Relaxed structures from a DFT study of one N2 molecule in amorphous SiO2 of low density

They can include metastable forms, forms that only their symmetry keeps from distorting, and reference structures, such as a clean host or a free molecule. Many lattices were held, and may come from another functional. Learned potentials proposed many of the starting structures, and made any amorphous part.

A cell of the film with one added N2 (2 N, 72 O and 36 Si atoms), relaxed in r2SCAN+rVV10:
110
Lattice="12.6219 -0.3229 -0.1743 -0.3247 11.9577 0.0603 -0.176 0.0617 12.094" pbc="T T T"
N 12.301 2.833 0.047
O 9.448 7.754 -0.012
Si 10.415 6.438 0.161
O 2.936 3.043 0.414
O 9.645 5.14 0.746
Si 9.001 9.178 0.652
O 4.264 0.303 0.772
O 8.844 0.609 1.033
N 12.38 3.461 0.961
O 4.877 4.711 1.028
O 11.655 6.877 1.082
Si 8.23 4.511 1.153
O 0.008 10.108 1.231
Si 1.381 10.949 1.173
Si 5.987 9.136 1.334
O 7.595 9.039 1.45
Si 3.597 3.888 1.616
O 10.066 9.616 1.771
O 2.695 10.215 1.84
O 8.412 3.061 1.859
O 1.448 0.324 2.038
O 5.29 7.871 2.064
O 5.391 10.467 2.067
Si 3.965 11.23 2.107
O 2.531 4.947 2.162
O 7.612 5.627 2.151
Si 8.941 1.592 2.32
Si 11.558 9.725 2.3
Si 12.323 7.024 2.535
O 1.31 7.193 2.63
O 4.036 2.88 2.801
O 10.463 1.726 2.864
O 11.959 8.45 3.182
Si 2.261 6.058 3.29
O 11.705 11.012 3.253
O 4.065 -0.007 3.467
Si 0.76 0.255 3.516
O 11.687 5.942 3.529
O 8.1 0.967 3.56
O 6.137 4.128 3.594
Si 5.034 7.52 3.633
Si 7.111 5.389 3.653
O 3.659 6.685 3.798
O 0.295 1.701 4.01
Si 5.053 3.064 4.041
Si 11.454 2.002 4.112
O 6.295 6.667 4.197
O 11.741 3.558 4.303
O 5.776 1.678 4.41
O 1.415 5.358 4.493
O 4.978 8.874 4.488
O 8.39 4.994 4.56
O 1.443 11.521 4.641
Si -0.197 5.296 4.745
Si 7.04 0.736 4.755
O 6.267 11.146 4.934
Si 2.99 11.864 4.979
O 4.279 3.576 5.367
O 10.819 1.461 5.522
Si 5.228 10.056 5.547
O 3.287 1.243 5.823
O 3.78 10.739 5.829
Si 8.428 4.588 6.118
O 12.131 5.436 6.083
O 7.543 1.208 6.238
O 9.67 3.637 6.48
O 7.09 3.764 6.515
Si 3.925 2.533 6.562
Si 10.648 2.384 6.845
O 8.455 5.987 6.914
O 5.805 9.454 6.915
Si 6.873 2.324 7.237
O 12.075 3.05 7.252
O 5.273 2.112 7.386
O 2.876 3.242 7.547
Si 12.304 4.648 7.479
O 10.063 1.599 8.134
O 1.181 5.207 8.178
Si 7.789 6.448 8.305
O 7.514 8.043 8.339
Si 6.114 8.874 8.376
O 11.188 5.201 8.486
O 6.362 5.7 8.507
Si 2.543 4.458 8.562
O 3.74 5.536 8.59
O 7.611 2.288 8.681
O 4.944 7.861 8.888
Si 5.019 6.273 9.215
Si 9.094 2.115 9.343
O 6.222 10.1 9.417
O 8.796 5.983 9.462
Si 10.132 5.101 9.689
O 9.669 3.543 9.907
O 2.347 3.842 10.041
O 9.036 1.016 10.533
O 3.202 1.41 10.542
O 4.068 11.079 10.596
O 5.178 6.022 10.817
Si 5.581 10.559 10.82
O 4.838 3.432 10.89
O 10.862 5.883 10.9
Si 3.283 2.946 10.986
Si 3.414 0.07 11.395
O 6.504 11.751 11.44
Si 8.419 0.021 11.659
Si 5.479 4.693 11.7
O 8.745 10.473 11.676
O 1.624 11.375 11.747
O 5.487 9.293 11.842
O 7.057 4.453 11.966

A cell of the film with one added N2 (2 N, 72 O and 36 Si atoms), relaxed in r2SCAN+rVV10:
110
Lattice="12.6219 -0.3229 -0.1743 -0.3247 11.9577 0.0603 -0.176 0.0617 12.094" pbc="T T T"
O 9.442 7.734 -0.03
N 12.306 2.742 0.13
Si 10.411 6.419 0.144
O 2.939 3.021 0.394
Si 8.998 9.157 0.639
O 9.643 5.121 0.73
O 4.263 0.282 0.755
N 12.374 3.492 0.948
O 8.838 0.589 1.02
O 4.881 4.686 1.008
Si 8.23 4.49 1.135
O 11.651 6.861 1.064
O 0.003 10.091 1.213
Si 1.377 10.931 1.157
Si 5.984 9.114 1.32
O 7.592 9.019 1.438
Si 3.602 3.864 1.597
O 8.413 3.042 1.844
O 10.064 9.59 1.758
O 2.691 10.195 1.822
O 1.446 0.304 2.025
O 5.287 7.849 2.049
O 2.539 4.923 2.146
O 7.607 5.605 2.131
O 5.387 10.444 2.051
Si 3.962 11.209 2.09
Si 8.938 1.572 2.306
Si 11.557 9.703 2.285
Si 12.322 7.002 2.515
O 1.308 7.165 2.606
O 10.461 1.701 2.849
O 4.041 2.854 2.78
O 11.964 8.428 3.165
O 11.704 10.989 3.24
Si 2.26 6.034 3.272
O 4.062 -0.028 3.45
Si 0.758 0.232 3.503
O 8.097 0.951 3.548
O 11.684 5.921 3.51
O 6.14 4.1 3.577
Si 7.109 5.366 3.635
Si 5.03 7.498 3.618
O 3.654 6.667 3.785
O 0.292 1.679 3.997
Si 5.053 3.04 4.024
Si 11.45 1.979 4.098
O 6.289 6.64 4.181
O 11.736 3.536 4.284
O 5.772 1.654 4.399
O 8.391 4.976 4.541
O 1.411 5.332 4.472
O 4.979 8.852 4.474
O 1.442 11.5 4.627
Si 7.039 0.715 4.743
Si -0.201 5.273 4.726
O 6.269 11.123 4.919
Si 2.989 11.844 4.963
O 4.276 3.556 5.346
O 10.816 1.439 5.508
Si 5.228 10.035 5.532
O 3.285 1.223 5.807
O 3.781 10.72 5.813
Si 8.427 4.568 6.099
O 12.13 5.414 6.064
O 7.539 1.187 6.226
Si 3.922 2.515 6.543
O 9.668 3.617 6.463
O 7.088 3.745 6.494
Si 10.644 2.364 6.83
O 8.454 5.967 6.896
O 5.804 9.434 6.901
Si 6.87 2.307 7.221
O 12.071 3.03 7.237
O 5.269 2.099 7.37
O 2.87 3.226 7.525
Si 12.299 4.628 7.462
O 10.058 1.578 8.118
O 1.174 5.187 8.165
Si 7.785 6.425 8.287
O 7.512 8.021 8.324
Si 6.113 8.853 8.361
Si 2.539 4.438 8.544
O 11.181 5.182 8.467
O 6.356 5.679 8.482
O 3.735 5.518 8.572
O 7.607 2.274 8.666
O 4.942 7.84 8.872
Si 5.016 6.252 9.196
Si 9.091 2.095 9.329
O 8.787 5.955 9.446
O 6.221 10.077 9.403
Si 10.128 5.08 9.672
O 9.672 3.52 9.894
O 2.348 3.818 10.021
O 9.029 0.996 10.518
O 3.204 1.387 10.522
O 4.064 11.053 10.582
O 5.181 5.998 10.796
Si 5.578 10.535 10.806
O 4.84 3.409 10.868
O 10.857 5.865 10.881
Si 3.285 2.923 10.966
Si 3.412 0.048 11.378
O 6.5 11.729 11.426
Si 8.414 0 11.645
Si 5.482 4.669 11.679
O 8.742 10.454 11.665
O 1.619 11.358 11.731
O 5.486 9.269 11.828
O 7.06 4.429 11.946

A cell of the film with one added N2 (2 N, 72 O and 36 Si atoms), relaxed in r2SCAN+rVV10:
110
Lattice="12.6219 -0.3229 -0.1743 -0.3247 11.9577 0.0603 -0.176 0.0617 12.094" pbc="T T T"
O 9.452 7.72 -0.051
N 12.251 2.598 0.022
Si 10.42 6.404 0.12
O 2.94 3.011 0.369
Si 9.006 9.143 0.615
O 4.27 0.268 0.733
O 9.651 5.106 0.706
N 12.358 3.358 0.826
O 8.85 0.576 0.995
O 4.881 4.678 0.984
O 11.663 6.842 1.037
Si 8.236 4.477 1.112
Si 1.385 10.915 1.136
O 0.012 10.072 1.193
Si 5.993 9.101 1.297
O 7.601 9.005 1.414
Si 3.603 3.853 1.573
O 10.071 9.58 1.733
O 8.418 3.028 1.82
O 2.699 10.18 1.801
O 1.452 0.287 2.003
O 5.296 7.836 2.026
O 5.396 10.432 2.028
O 2.538 4.908 2.126
O 7.617 5.594 2.109
Si 3.97 11.195 2.067
Si 8.947 1.559 2.282
Si 11.564 9.686 2.263
Si 12.33 6.986 2.49
O 1.318 7.156 2.586
O 10.469 1.69 2.826
O 4.047 2.842 2.753
O 11.964 8.408 3.142
O 11.711 10.972 3.218
Si 2.268 6.023 3.251
O 4.069 -0.042 3.428
Si 0.765 0.215 3.482
O 8.106 0.936 3.523
O 11.694 5.9 3.481
O 6.146 4.09 3.551
Si 7.117 5.354 3.611
Si 5.04 7.485 3.595
O 3.665 6.651 3.759
O 0.3 1.661 3.975
Si 5.06 3.028 3.996
Si 11.459 1.965 4.075
O 6.299 6.629 4.159
O 11.751 3.52 4.261
O 5.78 1.642 4.37
O 8.398 4.961 4.517
O 1.421 5.324 4.455
O 4.986 8.839 4.452
O 1.45 11.483 4.605
Si 7.046 0.702 4.717
Si -0.19 5.26 4.704
O 6.276 11.111 4.894
Si 2.997 11.83 4.94
O 4.283 3.543 5.319
O 10.822 1.426 5.484
Si 5.237 10.023 5.509
O 3.292 1.21 5.782
O 3.79 10.708 5.791
O 12.133 5.402 6.04
Si 8.434 4.556 6.076
O 7.544 1.175 6.201
O 9.675 3.604 6.439
Si 3.928 2.504 6.517
O 7.095 3.733 6.471
Si 10.65 2.351 6.806
O 8.46 5.955 6.872
O 5.814 9.422 6.878
Si 6.876 2.295 7.197
O 12.076 3.018 7.214
O 5.274 2.088 7.346
Si 12.303 4.616 7.438
O 2.875 3.217 7.497
O 10.064 1.565 8.094
O 1.178 5.175 8.143
Si 7.789 6.412 8.262
O 7.518 8.008 8.302
Si 6.12 8.841 8.338
O 11.183 5.17 8.44
Si 2.544 4.427 8.518
O 3.738 5.508 8.547
O 6.359 5.667 8.455
O 7.613 2.26 8.642
O 4.948 7.83 8.849
Si 5.02 6.241 9.171
Si 9.096 2.081 9.305
O 8.789 5.939 9.423
O 6.228 10.066 9.38
Si 10.132 5.067 9.647
O 9.678 3.506 9.87
O 2.354 3.804 9.995
O 9.036 0.982 10.493
O 3.209 1.373 10.501
O 4.072 11.041 10.56
O 4.845 3.396 10.847
O 5.185 5.985 10.771
Si 5.586 10.523 10.784
Si 3.29 2.91 10.942
O 10.863 5.851 10.855
Si 3.418 0.034 11.357
O 6.507 11.716 11.404
Si 8.422 -0.013 11.621
O 8.748 10.439 11.64
Si 5.485 4.658 11.656
O 1.627 11.341 11.709
O 5.494 9.257 11.805
O 7.063 4.418 11.925

A cell of the film with one added N2 (2 N, 72 O and 36 Si atoms), relaxed in r2SCAN+rVV10:
110
Lattice="12.6219 -0.3229 -0.1743 -0.3247 11.9577 0.0603 -0.176 0.0617 12.094" pbc="T T T"
N 12.345 2.816 0.029
O 9.465 7.78 -0.027
Si 10.431 6.462 0.144
O 2.952 3.065 0.402
Si 9.016 9.203 0.638
O 9.659 5.165 0.728
O 4.279 0.325 0.759
N 12.372 3.48 0.92
O 8.858 0.634 1.021
O 4.895 4.73 1.014
Si 8.246 4.535 1.138
O 11.673 6.897 1.065
O 0.027 10.122 1.225
Si 1.399 10.965 1.165
Si 6.004 9.162 1.323
O 7.612 9.062 1.438
Si 3.613 3.913 1.602
O 8.43 3.087 1.847
O 10.082 9.644 1.754
O 2.715 10.235 1.831
O 1.464 0.34 2.028
O 2.549 4.977 2.142
O 7.626 5.651 2.135
O 5.304 7.898 2.052
O 5.411 10.493 2.056
Si 3.983 11.254 2.096
Si 8.956 1.616 2.308
Si 11.572 9.743 2.291
Si 12.336 7.042 2.52
O 1.324 7.219 2.62
O 4.048 2.907 2.791
O 10.478 1.745 2.852
O 11.96 8.463 3.171
O 11.723 11.028 3.246
Si 2.277 6.083 3.275
O 4.08 0.018 3.455
Si 0.777 0.272 3.506
O 8.113 0.994 3.548
O 11.703 5.953 3.508
O 6.15 4.154 3.581
Si 7.125 5.414 3.638
Si 5.049 7.546 3.621
O 3.674 6.71 3.786
O 0.31 1.718 3.997
Si 5.067 3.09 4.03
Si 11.469 2.019 4.1
O 6.31 6.692 4.184
O 11.759 3.574 4.293
O 5.789 1.704 4.398
O 8.405 5.019 4.545
O 1.432 5.375 4.475
O 4.993 8.899 4.477
O 1.461 11.541 4.632
Si 7.054 0.762 4.744
Si -0.179 5.313 4.729
O 6.282 11.171 4.922
Si 3.007 11.888 4.968
O 4.293 3.603 5.356
O 10.834 1.479 5.51
Si 5.245 10.081 5.536
O 3.302 1.269 5.81
O 3.798 10.766 5.819
Si 8.443 4.611 6.102
O 12.152 5.458 6.066
O 7.555 1.232 6.227
O 9.684 3.658 6.461
O 7.104 3.789 6.499
Si 3.938 2.559 6.55
Si 10.661 2.406 6.83
O 8.472 6.009 6.901
O 5.821 9.479 6.904
Si 6.886 2.35 7.224
O 12.086 3.073 7.239
O 5.286 2.14 7.375
O 2.886 3.267 7.534
Si 12.315 4.671 7.464
O 10.074 1.622 8.119
O 1.19 5.229 8.171
Si 7.801 6.469 8.291
O 7.528 8.065 8.326
Si 6.13 8.897 8.364
Si 2.555 4.482 8.55
O 11.195 5.228 8.465
O 6.373 5.723 8.487
O 3.751 5.563 8.573
O 7.624 2.317 8.668
O 4.959 7.884 8.877
Si 5.031 6.296 9.199
Si 9.108 2.14 9.33
O 6.237 10.122 9.406
O 8.804 6.002 9.451
Si 10.145 5.126 9.672
O 9.688 3.566 9.893
O 2.365 3.866 10.029
O 9.049 1.042 10.52
O 3.211 1.431 10.531
O 4.082 11.103 10.582
O 5.192 6.039 10.8
Si 5.595 10.583 10.808
O 4.855 3.448 10.877
O 10.877 5.91 10.881
Si 3.298 2.966 10.974
Si 3.427 0.091 11.383
O 6.517 11.778 11.426
Si 8.431 0.046 11.646
Si 5.496 4.711 11.684
O 8.755 10.498 11.662
O 1.639 11.391 11.738
O 5.502 9.319 11.832
O 7.074 4.474 11.951

A cell of the film with one added N2 (2 N, 72 O and 36 Si atoms), relaxed in r2SCAN+rVV10:
110
Lattice="12.6219 -0.3229 -0.1743 -0.3247 11.9577 0.0603 -0.176 0.0617 12.094" pbc="T T T"
O 9.428 7.71 0.001
Si 10.388 6.388 0.163
O 2.886 3.012 0.416
O 9.615 5.088 0.74
Si 8.972 9.133 0.66
O 4.234 0.25 0.79
O 8.812 0.565 1.04
O 4.828 4.685 1.026
O 11.639 6.811 1.08
Si 8.203 4.46 1.16
Si 1.36 10.872 1.197
Si 5.96 9.09 1.346
O -0.011 10.028 1.264
O 7.568 8.986 1.458
Si 3.553 3.855 1.616
O 10.036 9.585 1.773
O 8.393 3.017 1.876
O 2.682 10.151 1.86
O 1.424 0.245 2.065
O 5.257 7.828 2.074
O 5.374 10.423 2.081
Si 3.943 11.178 2.124
O 2.487 4.908 2.178
O 7.59 5.585 2.153
Si 8.921 1.544 2.329
Si 11.524 9.663 2.321
Si 12.287 6.964 2.542
O 1.278 7.157 2.656
O 4.008 2.842 2.792
O 10.447 1.67 2.868
O 11.886 8.373 3.199
Si 2.232 6.019 3.311
O 11.682 10.939 3.285
O 4.039 -0.059 3.485
Si 0.738 0.181 3.542
O 11.66 5.86 3.518
O 8.082 0.922 3.573
O 6.111 4.086 3.589
Si 5.006 7.478 3.645
Si 7.085 5.347 3.654
O 3.632 6.643 3.812
O 0.272 1.627 4.034
Si 5.027 3.02 4.032
Si 11.433 1.937 4.122
O 6.268 6.623 4.203
O 11.737 3.49 4.31
O 5.751 1.635 4.401
O 1.391 5.317 4.516
O 4.952 8.832 4.501
Si 12.401 4.914 4.58
O 8.364 4.954 4.563
O 1.423 11.453 4.669
Si 7.013 0.695 4.76
O 6.244 11.102 4.942
Si 2.968 11.814 4.997
O 4.252 3.534 5.356
O 10.787 1.408 5.531
Si 5.209 10.013 5.561
O 3.258 1.202 5.828
O 3.765 10.699 5.853
Si 8.399 4.546 6.12
O 12.09 5.385 6.085
O 7.503 1.168 6.246
O 9.638 3.588 6.478
O 7.059 3.725 6.514
Si 3.891 2.501 6.557
Si 10.612 2.335 6.85
O 8.43 5.943 6.921
O 5.79 9.407 6.926
Si 6.836 2.289 7.241
O 12.036 3.003 7.264
O 5.235 2.085 7.39
O 2.835 3.22 7.527
Si 12.26 4.602 7.486
O 10.021 1.549 8.137
O 1.134 5.168 8.192
Si 7.749 6.395 8.308
O 7.482 7.992 8.36
Si 6.085 8.827 8.389
O 11.136 5.159 8.482
O 6.313 5.656 8.481
Si 2.499 4.415 8.566
O 3.692 5.497 8.614
O 7.574 2.254 8.686
O 4.908 7.818 8.897
Si 4.984 6.228 9.217
Si 9.056 2.068 9.349
O 6.188 10.053 9.431
O 8.739 5.911 9.474
Si 10.09 5.051 9.693
O 9.645 3.488 9.917
O 2.3 3.766 10.027
O 8.994 0.967 10.536
O 3.167 1.357 10.565
O 4.03 11.026 10.612
O 5.18 5.977 10.814
Si 5.545 10.51 10.834
O 4.792 3.392 10.896
O 10.826 5.846 10.892
Si 3.239 2.898 10.992
Si 3.379 0.016 11.416
N 2.171 6.878 11.445
O 6.466 11.704 11.453
Si 8.381 -0.026 11.668
Si 5.444 4.647 11.706
N 1.905 7.928 11.696
O 8.706 10.426 11.682
O 1.591 11.317 11.772
O 5.454 9.244 11.856
O 7.018 4.387 11.985

A cell of the film with one added N2 (2 N, 72 O and 36 Si atoms), relaxed in r2SCAN+rVV10:
110
Lattice="12.0063 -0.0987 -0.417 -0.0958 12.1549 0.129 -0.4126 0.1279 12.502" pbc="T T T"
O 10.2 1.171 -0.23
O 7.928 2.492 -0.082
Si 7.587 4.05 -0.042
O 1.886 4.314 0.016
Si 10.818 10.089 0.097
O 11.828 11.363 0.115
O 8.92 4.913 0.349
O 1.634 6.976 0.292
O 11.704 8.748 0.271
O 7.895 12.022 0.278
O 0.77 1.833 0.492
Si 0.596 3.444 0.496
Si 1.284 8.5 0.708
O 7.24 9.503 0.694
Si 7.131 7.893 0.77
O 6.466 4.284 1.106
O 9.695 10.288 1.247
Si 8.126 10.74 1.254
O 8.516 7.311 1.401
Si 9.121 5.834 1.68
O 5.872 7.502 1.716
O 0.199 3.961 1.957
O 10.672 5.946 2.085
O 1.809 8.657 2.229
Si 6.737 4.44 2.691
O 8.228 5.112 2.846
O 7.699 11.099 2.785
Si -0.016 5.202 2.951
O 1.256 6.191 3.028
Si 5.302 7.001 3.153
O 3.718 7.192 3.244
O 5.602 5.409 3.298
Si 2.149 7.516 3.334
O 6.731 2.974 3.365
O 8.56 1.061 4.01
O 11.748 4.421 3.969
Si 8.337 11.584 4.203
O 6.039 7.833 4.35
O 9.699 10.707 4.394
Si 7.527 2.214 4.547
O 8.664 8.22 4.492
O 11.31 8.56 4.68
O 1.806 8.049 4.82
N 3.052 3.925 4.94
Si 9.868 9.209 5.006
Si 7.361 7.551 5.237
O 8.318 3.348 5.361
Si 11.404 4.977 5.435
O 7.396 5.935 5.386
O 6.446 1.497 5.516
O 9.871 5.43 5.517
O 7.451 11.3 5.556
N 3.249 4.73 5.681
Si 0.556 7.937 5.842
Si 8.44 4.837 5.941
O 0.291 6.375 6.162
Si 6.515 0.077 6.29
O 4.993 11.479 6.298
O 11.629 3.775 6.463
O 9.772 9.303 6.624
O 7.402 8.173 6.753
O 3.276 9.541 7.114
O 2.563 12.096 7.185
O 0.888 8.614 7.276
Si 3.807 11.049 7.287
O 8.23 4.717 7.546
Si 8.819 8.396 7.555
O 6.925 0.403 7.841
O 1.364 2.175 7.816
O 9.523 6.959 7.834
O 10.805 1.648 7.883
Si -0.062 2.901 8.094
Si 2.234 8.815 8.138
Si 1.857 0.697 8.246
Si 8.771 5.77 8.644
O 2.86 7.412 8.665
Si 11.134 0.342 8.806
O 4.419 11.095 8.785
O 0.43 11.996 8.768
O 9.814 11.454 8.916
O 8.671 9.074 8.984
Si 6.959 0.316 9.472
O 2.905 0.861 9.486
O 0.014 3.753 9.455
O 7.63 6.489 9.511
O 1.974 9.712 9.491
O 9.763 4.976 9.607
O 5.074 6.516 9.786
Si 8.89 10.432 9.784
O 7.383 10.986 9.983
Si 4.04 12.049 10.038
Si 11.217 4.563 10.094
Si 3.609 7.083 10.069
O 5.527 0.669 10.18
O 11.459 0.825 10.312
O 8.024 1.266 10.267
Si 6.452 6.296 10.583
O 0.144 5.958 10.778
O 2.792 5.99 10.922
O 3.685 8.44 10.969
Si 2.688 9.719 10.974
O 6.557 4.757 11.092
O 9.614 10.151 11.188
O 3.531 11.081 11.228
O 11.018 3.782 11.497
Si 1.434 5.885 11.764
O 6.539 7.358 11.804
Si 11.295 0.834 11.913
Si 8.223 1.285 11.896
O 1.607 9.612 12.16

A cell of the film with one added N2 (2 N, 72 O and 36 Si atoms), relaxed in r2SCAN+rVV10:
110
Lattice="12.0063 -0.0987 -0.417 -0.0958 12.1549 0.129 -0.4126 0.1279 12.502" pbc="T T T"
O 10.188 1.201 -0.216
O 7.911 2.517 -0.081
Si 7.572 4.075 -0.042
O 1.867 4.346 0.008
Si 10.807 10.117 0.101
O 11.816 11.392 0.119
O 8.906 4.937 0.347
O 1.625 7.008 0.289
O 11.692 8.777 0.278
O 7.883 12.048 0.282
O 0.759 1.862 0.494
Si 0.583 3.473 0.5
Si 1.274 8.531 0.709
O 7.23 9.528 0.696
Si 7.123 7.918 0.77
O 6.452 4.311 1.106
O 9.683 10.315 1.25
Si 8.114 10.766 1.256
O 8.51 7.336 1.397
Si 9.11 5.858 1.678
O 5.867 7.523 1.717
O 0.2 3.986 1.965
O 10.662 5.965 2.084
O 1.805 8.69 2.228
Si 6.726 4.465 2.692
O 8.216 5.14 2.844
O 7.687 11.123 2.788
Si -0.023 5.23 2.955
O 1.244 6.226 3.026
Si 5.293 7.024 3.154
O 3.71 7.222 3.243
O 5.592 5.433 3.301
Si 2.142 7.547 3.332
O 6.726 2.998 3.363
O 8.554 1.086 4.009
O 11.748 4.451 3.974
Si 8.327 11.609 4.205
O 6.029 7.857 4.352
O 9.688 10.733 4.398
Si 7.527 2.243 4.545
O 8.653 8.247 4.491
O 11.3 8.584 4.676
O 1.798 8.082 4.818
Si 9.859 9.233 5.006
Si 7.352 7.577 5.238
O 8.324 3.379 5.35
Si 11.401 5.01 5.439
O 7.39 5.961 5.387
O 6.45 1.533 5.524
O 9.869 5.468 5.512
O 7.439 11.329 5.557
Si 0.548 7.968 5.84
Si 8.44 4.866 5.935
O 0.29 6.406 6.166
Si 6.51 0.111 6.295
O 4.982 11.525 6.301
O 11.613 3.809 6.471
O 9.766 9.322 6.625
O 7.395 8.198 6.755
O 3.258 9.593 7.108
O 2.557 12.151 7.195
O 0.877 8.651 7.272
Si 3.796 11.098 7.29
N 4.735 4.109 7.507
O 8.229 4.736 7.539
Si 8.812 8.419 7.558
O 6.923 0.426 7.846
O 1.354 2.223 7.843
O 9.512 6.981 7.842
O 10.794 1.676 7.885
Si -0.08 2.937 8.105
N 5.176 3.275 8.095
Si 2.223 8.858 8.132
Si 1.853 0.744 8.262
Si 8.75 5.793 8.645
O 2.857 7.455 8.651
Si 11.125 0.373 8.811
O 4.408 11.132 8.787
O 0.429 12.036 8.781
O 9.812 11.477 8.915
O 8.665 9.099 8.986
Si 6.953 0.344 9.477
O 2.905 0.902 9.501
O -0.021 3.79 9.467
O 7.594 6.513 9.493
O 1.961 9.746 9.489
O 9.722 5.002 9.63
O 5.049 6.537 9.794
Si 8.885 10.458 9.785
O 7.38 11.013 9.985
Si 4.035 12.081 10.047
Si 11.181 4.594 10.11
Si 3.585 7.115 10.062
O 5.526 0.687 10.197
O 11.438 0.858 10.318
O 8.021 1.294 10.271
Si 6.432 6.322 10.582
O 0.102 5.994 10.791
O 2.752 6.019 10.897
O 3.663 8.466 10.97
Si 2.673 9.75 10.974
O 6.542 4.783 11.09
O 9.608 10.178 11.19
O 3.519 11.108 11.23
O 10.994 3.81 11.512
Si 1.406 5.918 11.758
O 6.529 7.385 11.801
Si 11.281 0.863 11.92
Si 8.211 1.311 11.901
O 1.589 9.645 12.157

A cell of the film with one added N2 (2 N, 72 O and 36 Si atoms), relaxed in r2SCAN+rVV10:
110
Lattice="12.0063 -0.0987 -0.417 -0.0958 12.1549 0.129 -0.4126 0.1279 12.502" pbc="T T T"
O 10.227 1.217 -0.211
O 7.949 2.531 -0.076
Si 7.613 4.089 -0.038
O 1.91 4.362 0.015
Si 10.845 10.134 0.105
O 11.856 11.407 0.12
O 1.657 7.022 0.291
O 11.73 8.793 0.279
O 7.922 12.062 0.288
O 8.947 4.949 0.352
O 0.803 1.878 0.49
Si 0.626 3.487 0.503
Si 1.311 8.546 0.711
O 7.274 9.541 0.697
Si 7.167 7.93 0.772
O 6.491 4.327 1.109
O 9.725 10.332 1.258
Si 8.155 10.779 1.262
O 8.555 7.35 1.399
Si 9.152 5.87 1.682
O 5.911 7.537 1.721
O 0.245 3.996 1.972
O 10.704 5.975 2.089
O 1.842 8.703 2.23
Si 6.765 4.481 2.695
O 8.255 5.155 2.848
O 7.723 11.132 2.793
Si 0.02 5.242 2.959
O 1.287 6.239 3.03
Si 5.334 7.04 3.156
O 3.751 7.24 3.243
N 11.799 1.092 3.3
O 5.63 5.448 3.304
Si 2.182 7.562 3.334
O 6.765 3.014 3.366
O 8.589 1.098 4.009
O 11.792 4.462 3.98
Si 8.361 11.621 4.21
O 6.069 7.872 4.356
O 9.724 10.748 4.404
Si 7.566 2.258 4.548
O 8.693 8.261 4.496
O 11.34 8.603 4.682
N -0.059 1.292 4.814
O 1.837 8.098 4.82
Si 9.897 9.248 5.013
Si 7.392 7.59 5.242
O 8.371 3.392 5.347
Si 11.439 5.026 5.442
O 7.429 5.974 5.39
O 6.489 1.55 5.527
O 9.907 5.486 5.506
O 7.476 11.344 5.564
Si 0.589 7.984 5.843
Si 8.482 4.88 5.935
O 0.329 6.423 6.166
Si 6.546 0.128 6.299
O 5.018 11.541 6.304
O 11.644 3.831 6.481
O 9.803 9.338 6.63
O 7.434 8.211 6.759
O 3.302 9.6 7.113
O 2.588 12.154 7.193
O 0.918 8.665 7.275
Si 3.833 11.108 7.292
O 8.277 4.749 7.54
Si 8.85 8.433 7.563
O 1.385 2.231 7.835
O 9.553 6.995 7.843
O 6.957 0.448 7.851
O 10.824 1.687 7.886
Si -0.047 2.945 8.104
Si 2.263 8.87 8.138
Si 1.883 0.753 8.257
Si 8.795 5.805 8.646
O 2.894 7.467 8.66
Si 11.158 0.385 8.813
O 4.445 11.146 8.789
O 0.46 12.046 8.783
O 9.845 11.488 8.919
O 8.701 9.111 8.992
Si 6.99 0.357 9.482
O 2.936 0.914 9.494
O 0.019 3.79 9.471
O 7.64 6.524 9.496
O 2 9.761 9.493
O 9.77 5.016 9.629
O 5.093 6.556 9.796
Si 8.918 10.471 9.79
O 7.411 11.025 9.987
Si 4.068 12.099 10.045
Si 11.228 4.605 10.11
Si 3.63 7.132 10.07
O 5.558 0.712 10.19
O 11.47 0.871 10.321
O 8.058 1.303 10.277
Si 6.475 6.335 10.584
O 0.154 6.002 10.783
O 2.803 6.039 10.912
O 3.708 8.486 10.973
Si 2.713 9.767 10.977
O 6.584 4.797 11.094
O 9.638 10.194 11.197
O 3.557 11.128 11.232
O 11.036 3.831 11.517
Si 1.45 5.932 11.762
O 6.574 7.397 11.804
Si 11.32 0.879 11.924
Si 8.251 1.325 11.908
O 1.63 9.659 12.161
